Tetragonal Sc6CoNiIn4 from first principles

Sc6CoNiIn4 was modelled from Sc3CoIn2 (P4/mmm; itself a constructed crystal) by replacing 50% of the Co by Ni in an ordered pattern.

The geometry is from PBEsol (VASP, 450 eV cutoff) under symmetry constraints. Single-point runs followed with mBEEF (VASP). Values from the machine-learned potential MACE-MPA-0 and r2SCAN (VASP) follow a separate relaxation.

Computing times, on virtual CPUs of a shared Intel Xeon server
Method | k-points | One run
PBEsol (VASP) | 7×7×7 | 4.4 min on 8 CPUs
mBEEF (VASP) | 7×7×7 | 12 min on 12 CPUs
r2SCAN (VASP) | 7×7×7 | 8.1 min on 16 CPUs
MACE-MPA-0 | n/a | under 1 s on 1 CPU
One run is the wall time to compute the 12-atom cell from scratch, at fixed geometry with those k-points, plus any analysis of its bands, orbitals and charges, which differs between methods.

mBEEF is a meta-GGA that was fitted to molecules, solids and adsorption together. The density of states is a broadened average over interpolated bands, and can be 20% or more from the value at the Fermi level itself. The spins were started parallel, and another order may lie lower.

The crystal is tetragonal (I4/mmm). Its primitive cell in POSCAR format:
Sc6CoNiIn4
1.0
-3.174 3.174 0
-3.174 -3.174 0
3.174 0 11.5668
Sc Ni Co In
6 1 1 4
Direct
0 0 0
0.5 0.5 0
0.1856 0.1856 0.3711
0.6856 0.6856 0.3711
0.3144 0.3144 0.6289
0.8144 0.8144 0.6289
0.25 0.75 0.5
0.75 0.25 0.5
0.0918 0.5918 0.1835
0.5913 0.0913 0.1826
0.4082 0.9082 0.8165
0.9087 0.4087 0.8174

Property | PBEsol | MACE-MPA-0 | mBEEF | r2SCAN
Formation energy (eV/atom) | −0.485 | −0.442 | n/a | −0.521
Spin moment per atom (μB) | 0.05 | n/a | 0.04 | 0.04
Volume per atom (Å³) | 19.42 | 20.20 | n/a | 20.24
Bulk modulus (GPa) | n/a | 74 | n/a | n/a
Density of states within 0.4 eV of E_F (states/eV per atom) | 0.70 | n/a | 0.53 | 0.54

It has no band gap in PBEsol.

At 0 K, MACE-MPA-0 finds no imaginary vibration in a supercell of 48 atoms.